Relaxed crystal structures

TaFe2Rh (Fm-3m), relaxed in r2SCAN:
{"group": "Fm-3m", "cell": {"a": 6.063}, "sites": [["Ta", "4a", 0, 0, 0], ["Fe", "8c", 0.25, 0.25, 0.25], ["Rh", "4b", 0.5, 0.5, 0.5]]}

TaFe2Rh (F-43m), relaxed in r2SCAN:
{"group": "F-43m", "cell": {"a": 6.067}, "sites": [["Ta", "4a", 0, 0, 0], ["Fe", "4b", 0.5, 0.5, 0.5], ["Fe", "4c", 0.25, 0.25, 0.25], ["Rh", "4d", 0.75, 0.75, 0.75]]}

TaFe2Rh (P4mm), relaxed in r2SCAN:
{"group": "P4mm", "cell": {"a": 2.872, "c": 26.585}, "sites": [["Ta", "1a", 0, 0, 0], ["Rh", "1b", 0.5, 0.5, 0.0704], ["Ta", "1a", 0, 0, 0.1428], ["Rh", "1b", 0.5, 0.5, 0.2148], ["Ta", "1a", 0, 0, 0.2859], ["Rh", "1b", 0.5, 0.5, 0.3573], ["Ta", "1a", 0, 0, 0.4293], ["Rh", "1b", 0.5, 0.5, 0.5003], ["Fe", "1a", 0, 0, 0.5597], ["Fe", "1b", 0.5, 0.5, 0.6141], ["Fe", "1a", 0, 0, 0.6673], ["Fe", "1b", 0.5, 0.5, 0.7212], ["Fe", "1a", 0, 0, 0.7746], ["Fe", "1b", 0.5, 0.5, 0.8281], ["Fe", "1a", 0, 0, 0.8824], ["Fe", "1b", 0.5, 0.5, 0.9344]]}

TaFe2Rh (P3m1), relaxed in r2SCAN:
{"group": "P3m1", "cell": {"a": 5.021, "c": 7.714}, "sites": [["Ta", "1b", "1/3", "2/3", 0.06], ["Ta", "1b", "1/3", "2/3", 0.4457], ["Ta", "1c", "2/3", "1/3", 0.5781], ["Fe", "1c", "2/3", "1/3", 0.9342], ["Fe", "1a", 0, 0, 0.9995], ["Fe", "1a", 0, 0, 0.5125], ["Rh", "3d", 0.831, 0.169, 0.257], ["Fe", "3d", 0.1695, 0.8305, 0.7584]]}

TaFe2Rh (P4/mmm), relaxed in r2SCAN:
{"group": "P4/mmm", "cell": {"a": 4.053, "c": 26.603}, "sites": [["Ta", "1a", 0, 0, 0], ["Ta", "1c", 0.5, 0.5, 0], ["Rh", "4i", 0, 0.5, 0.0714], ["Ta", "2g", 0, 0, 0.1429], ["Ta", "2h", 0.5, 0.5, 0.1435], ["Rh", "4i", 0, 0.5, 0.2168], ["Ta", "2g", 0, 0, 0.2789], ["Fe", "2h", 0.5, 0.5, 0.2835], ["Fe", "4i", 0, 0.5, 0.3396], ["Fe", "2g", 0, 0, 0.3921], ["Fe", "2h", 0.5, 0.5, 0.3929], ["Fe", "4i", 0, 0.5, 0.4466], ["Fe", "1b", 0, 0, 0.5], ["Fe", "1d", 0.5, 0.5, 0.5]]}

TaFe2Rh (P4/mmm), relaxed in r2SCAN:
{"group": "P4/mmm", "cell": {"a": 4.06, "c": 13.298}, "sites": [["Ta", "1a", 0, 0, 0], ["Ta", "1c", 0.5, 0.5, 0], ["Rh", "4i", 0, 0.5, 0.1472], ["Ta", "2g", 0, 0, 0.2712], ["Fe", "2h", 0.5, 0.5, 0.2794], ["Fe", "4i", 0, 0.5, 0.393], ["Fe", "1b", 0, 0, 0.5], ["Fe", "1d", 0.5, 0.5, 0.5]]}

TaFe2Rh (P4/nmm), relaxed in r2SCAN:
{"group": "P4/nmm", "origin": 1, "cell": {"a": 4.198, "c": 6.257}, "sites": [["Rh", "2a", 0, 0, 0], ["Fe", "2b", 0, 0, 0.5], ["Ta", "2c", 0, 0.5, 0.2593], ["Fe", "2c", 0, 0.5, 0.7214]]}

TaFe2Rh (P4/nmm), relaxed in r2SCAN:
{"group": "P4/nmm", "origin": 1, "cell": {"a": 4.067, "c": 13.203}, "sites": [["Ta", "2c", 0, 0.5, 0.9988], ["Rh", "4f", 0, 0, 0.1479], ["Ta", "2c", 0, 0.5, 0.2715], ["Fe", "2c", 0, 0.5, 0.7185], ["Fe", "4f", 0, 0, 0.3931], ["Fe", "2c", 0, 0.5, 0.4992]]}

TaFe2Rh (P4/mmm), relaxed in r2SCAN:
{"group": "P4/mmm", "cell": {"a": 4.047, "c": 66.82}, "sites": [["Ta", "1a", 0, 0, 0], ["Ta", "1c", 0.5, 0.5, 0], ["Rh", "4i", 0, 0.5, 0.0286], ["Ta", "2g", 0, 0, 0.0571], ["Ta", "2h", 0.5, 0.5, 0.0572], ["Rh", "4i", 0, 0.5, 0.0857], ["Ta", "2g", 0, 0, 0.1143], ["Ta", "2h", 0.5, 0.5, 0.1143], ["Rh", "4i", 0, 0.5, 0.1429], ["Ta", "2g", 0, 0, 0.1714], ["Ta", "2h", 0.5, 0.5, 0.1716], ["Rh", "4i", 0, 0.5, 0.2], ["Ta", "2g", 0, 0, 0.2285], ["Ta", "2h", 0.5, 0.5, 0.2287], ["Rh", "4i", 0, 0.5, 0.258], ["Ta", "2g", 0, 0, 0.2828], ["Fe", "2h", 0.5, 0.5, 0.2845], ["Fe", "4i", 0, 0.5, 0.307], ["Fe", "2g", 0, 0, 0.328], ["Fe", "2h", 0.5, 0.5, 0.3282], ["Fe", "4i", 0, 0.5, 0.3498], ["Fe", "2g", 0, 0, 0.3712], ["Fe", "2h", 0.5, 0.5, 0.3712], ["Fe", "4i", 0, 0.5, 0.3926], ["Fe", "2g", 0, 0, 0.4141], ["Fe", "2h", 0.5, 0.5, 0.4141], ["Fe", "4i", 0, 0.5, 0.4356], ["Fe", "2g", 0, 0, 0.457], ["Fe", "2h", 0.5, 0.5, 0.457], ["Fe", "4i", 0, 0.5, 0.4785], ["Fe", "1b", 0, 0, 0.5], ["Fe", "1d", 0.5, 0.5, 0.5]]}

TaFe2Rh (P3m1), relaxed in r2SCAN:
{"group": "P3m1", "cell": {"a": 4.831, "c": 8.138}, "sites": [["Ta", "1b", "1/3", "2/3", 0.06], ["Ta", "1b", "1/3", "2/3", 0.4429], ["Ta", "1c", "2/3", "1/3", 0.5842], ["Rh", "1c", "2/3", "1/3", 0.9444], ["Rh", "1a", 0, 0, 0.0114], ["Rh", "1a", 0, 0, 0.5061], ["Fe", "3d", 0.8268, 0.1732, 0.2579], ["Fe", "3d", 0.172, 0.828, 0.7599]]}

TaFe2Rh (P4/mmm), relaxed in r2SCAN:
{"group": "P4/mmm", "cell": {"a": 4.018, "c": 40.3}, "sites": [["Ta", "1a", 0, 0, 0], ["Ta", "1c", 0.5, 0.5, 0], ["Ta", "2g", 0, 0, 0.0918], ["Ta", "2g", 0, 0, 0.1811], ["Ta", "2g", 0, 0, 0.2692], ["Ta", "2g", 0, 0, 0.3478], ["Ta", "2g", 0, 0, 0.4255], ["Fe", "1b", 0, 0, 0.5], ["Fe", "1d", 0.5, 0.5, 0.5], ["Fe", "2h", 0.5, 0.5, 0.093], ["Fe", "2h", 0.5, 0.5, 0.1819], ["Fe", "2h", 0.5, 0.5, 0.272], ["Fe", "2h", 0.5, 0.5, 0.3482], ["Fe", "2h", 0.5, 0.5, 0.425], ["Fe", "4i", 0, 0.5, 0.3092], ["Fe", "4i", 0, 0.5, 0.3866], ["Fe", "4i", 0, 0.5, 0.4643], ["Rh", "4i", 0, 0.5, 0.0483], ["Rh", "4i", 0, 0.5, 0.137], ["Rh", "4i", 0, 0.5, 0.2273]]}
